Relaxed surfaces of ScCoGe (Pnma)

Miller indices refer to the conventional cell with roughly a = 6.5 Å, b = 4.0 Å, c = 7.0 Å. A slab's termination, or an adsorbate's site, needn't be the most stable one. Unless it was free, the lattice is the bulk crystal's, which may come from another functional.

A (101) slab (24 Co, 24 Ge and 24 Sc atoms), relaxed in r2SCAN:
72
Lattice="8.138 0 0 0.0474 9.5405 0 0 0 27.483" pbc="T T F"
Ge 3.048 1.978 7.478
Ge 7.117 1.978 7.478
Sc 3.058 8.657 7.624
Sc 7.127 8.657 7.624
Sc 1.021 3.997 7.671
Sc 5.09 3.997 7.671
Co 1.027 6.906 8.18
Co 5.096 6.906 8.18
Ge 3.062 5.804 8.34
Ge 7.131 5.804 8.34
Co 1.009 1.504 8.553
Co 5.078 1.504 8.553
Co 3.055 3.52 9.366
Co 7.124 3.52 9.366
Ge 1.04 8.811 9.529
Ge 5.109 8.811 9.529
Co 3.077 7.681 10.015
Co 7.146 7.681 10.015
Sc 3.036 0.987 10.384
Sc 7.105 0.987 10.384
Sc 1.058 5.824 10.439
Sc 5.127 5.824 10.439
Ge 1.016 2.95 10.493
Ge 5.085 2.95 10.493
Ge 3.097 6.587 12.214
Ge 7.166 6.587 12.214
Sc 3.061 3.699 12.279
Sc 7.13 3.699 12.279
Sc 1.079 8.542 12.377
Sc 5.148 8.542 12.377
Co 1.034 1.86 12.711
Co 5.103 1.86 12.711
Ge 3.074 0.739 13.247
Ge 7.143 0.739 13.247
Co 1.056 6.015 13.307
Co 5.125 6.015 13.307
Ge 1.042 3.736 14.236
Ge 5.111 3.736 14.236
Co 3.108 8 14.176
Co 7.177 8 14.176
Co 3.083 2.614 14.772
Co 7.152 2.614 14.772
Sc 3.085 5.473 15.106
Sc 7.154 5.473 15.106
Sc 1.056 0.775 15.204
Sc 5.125 0.775 15.204
Ge 1.066 7.428 15.269
Ge 5.135 7.428 15.269
Ge 3.101 1.525 16.989
Ge 7.17 1.525 16.989
Sc 3.106 8.191 17.044
Sc 7.175 8.191 17.044
Sc 1.081 3.487 17.099
Sc 5.15 3.487 17.099
Co 1.087 6.334 17.468
Co 5.156 6.334 17.468
Ge 3.124 5.204 17.954
Ge 7.193 5.204 17.954
Co 1.061 0.955 18.117
Co 5.13 0.955 18.117
Co 3.108 2.97 18.93
Co 7.177 2.97 18.93
Ge 1.102 8.211 19.143
Ge 5.171 8.211 19.143
Co 3.137 7.109 19.303
Co 7.206 7.109 19.303
Sc 3.096 0.478 19.812
Sc 7.165 0.478 19.812
Sc 1.105 5.358 19.859
Sc 5.175 5.358 19.859
Ge 1.068 2.496 20.005
Ge 5.137 2.496 20.005

A (101) slab (16 Co, 16 Ge and 16 Sc atoms), relaxed in RPBE:
48
Lattice="8.2011 0 0 0 9.6434 0 0 0 22.8087" pbc="T T F"
Ge 3.075 1.989 7.44
Ge 7.176 1.989 7.44
Sc 3.075 8.765 7.647
Sc 7.176 8.765 7.647
Sc 1.025 4.067 7.69
Sc 5.126 4.067 7.69
Ge 3.075 5.91 8.334
Ge 7.176 5.91 8.334
Co 1.025 7.003 8.258
Co 5.126 7.003 8.258
Co 1.025 1.585 8.554
Co 5.126 1.585 8.554
Co 3.075 3.554 9.321
Co 7.176 3.554 9.321
Ge 1.025 8.958 9.535
Ge 5.126 8.958 9.535
Co 3.075 7.779 10.072
Co 7.176 7.779 10.072
Sc 3.075 1.024 10.454
Sc 7.176 1.024 10.454
Ge 1.025 2.99 10.514
Ge 5.126 2.99 10.514
Sc 1.025 5.872 10.474
Sc 5.126 5.872 10.474
Sc 3.075 3.771 12.334
Sc 7.176 3.771 12.334
Ge 3.075 6.653 12.294
Ge 7.176 6.653 12.294
Sc 1.025 8.62 12.355
Sc 5.126 8.62 12.355
Co 1.025 1.865 12.736
Co 5.126 1.865 12.736
Ge 3.075 0.685 13.273
Ge 7.176 0.685 13.273
Co 1.025 6.089 13.488
Co 5.126 6.089 13.488
Co 3.075 8.058 14.255
Co 7.176 8.058 14.255
Ge 1.025 3.733 14.475
Ge 5.126 3.733 14.475
Co 3.075 2.64 14.551
Co 7.176 2.64 14.551
Sc 3.075 5.576 15.119
Sc 7.176 5.576 15.119
Sc 1.025 0.878 15.162
Sc 5.126 0.878 15.162
Ge 1.025 7.654 15.369
Ge 5.126 7.654 15.369

A (101) slab with H added as an adsorbate (16 Co, 16 Ge, 1 H and 16 Sc atoms), relaxed in RPBE with the first 24 atoms held:
49
Lattice="8.2011 0 0 0 9.6434 0 0 0 22.8087" pbc="T T F"
Ge 3.075 1.989 6.19
Ge 7.176 1.989 6.19
Sc 1.025 4.067 6.44
Sc 5.126 4.067 6.44
Sc 3.075 8.765 6.397
Sc 7.176 8.765 6.397
Co 1.025 7.003 7.008
Co 5.126 7.003 7.008
Ge 3.075 5.91 7.084
Ge 7.176 5.91 7.084
Co 1.025 1.585 7.304
Co 5.126 1.585 7.304
Co 3.075 3.554 8.071
Co 7.176 3.554 8.071
Ge 1.025 8.958 8.285
Ge 5.126 8.958 8.285
Co 3.075 7.779 8.822
Co 7.176 7.779 8.822
Sc 3.075 1.024 9.204
Sc 7.176 1.024 9.204
Sc 1.025 5.872 9.224
Sc 5.126 5.872 9.224
Ge 1.025 2.99 9.264
Ge 5.126 2.99 9.264
Ge 7.176 6.65 11.04
Ge 3.075 6.661 11.034
Sc 3.075 3.773 11.064
Sc 7.176 3.773 11.085
Sc 1.009 8.626 11.112
Sc 5.142 8.626 11.112
Co 1.048 1.867 11.497
Co 5.103 1.867 11.497
Ge 3.075 0.686 11.985
Ge 7.176 0.692 12.068
Co 1.028 6.084 12.225
Co 5.123 6.084 12.225
Co 7.176 8.049 13.004
Co 3.075 8.056 12.982
Ge 1.04 3.735 13.179
Ge 5.111 3.735 13.179
Co 7.176 2.658 13.302
Co 3.075 2.565 13.409
Sc 3.075 5.568 13.855
Sc 7.176 5.554 13.865
Sc 1.08 0.879 13.961
Sc 5.071 0.879 13.961
Ge 1.029 7.647 14.108
Ge 5.122 7.647 14.108
H 3.075 1.646 14.736

A (101) slab with OH added as an adsorbate (16 Co, 16 Ge, 1 H, 1 O and 16 Sc atoms), relaxed in RPBE with the first 24 atoms held:
50
Lattice="8.2011 0 0 0 9.6434 0 0 0 22.8087" pbc="T T F"
Ge 3.075 1.989 6.19
Ge 7.176 1.989 6.19
Sc 1.025 4.067 6.44
Sc 5.126 4.067 6.44
Sc 3.075 8.765 6.397
Sc 7.176 8.765 6.397
Co 1.025 7.003 7.008
Co 5.126 7.003 7.008
Ge 3.075 5.91 7.084
Ge 7.176 5.91 7.084
Co 1.025 1.585 7.304
Co 5.126 1.585 7.304
Co 3.075 3.554 8.071
Co 7.176 3.554 8.071
Ge 1.025 8.958 8.285
Ge 5.126 8.958 8.285
Co 3.075 7.779 8.822
Co 7.176 7.779 8.822
Sc 3.075 1.024 9.204
Sc 7.176 1.024 9.204
Sc 1.025 5.872 9.224
Sc 5.126 5.872 9.224
Ge 1.025 2.99 9.264
Ge 5.126 2.99 9.264
Ge 7.176 6.639 11.034
Ge 3.075 6.674 11.024
Sc 3.075 3.787 11.073
Sc 7.176 3.754 11.097
Sc 0.991 8.629 11.114
Sc 5.16 8.629 11.114
Co 1.038 1.864 11.509
Co 5.113 1.864 11.509
Ge 3.075 0.691 11.934
Ge 7.176 0.699 12.141
Co 1.03 6.086 12.208
Co 5.12 6.086 12.208
Co 7.176 8.038 12.998
Co 3.075 8.076 12.972
Ge 1.023 3.745 13.181
Ge 5.128 3.745 13.181
Co 3.075 2.631 13.319
Co 7.176 2.668 13.349
Sc 3.075 5.593 13.835
Sc 7.176 5.559 13.874
Sc 1.218 0.833 14.012
Sc 4.933 0.833 14.012
Ge 1.027 7.621 14.106
Ge 5.124 7.621 14.106
O 3.075 1.349 15.113
H 3.075 1.988 15.845
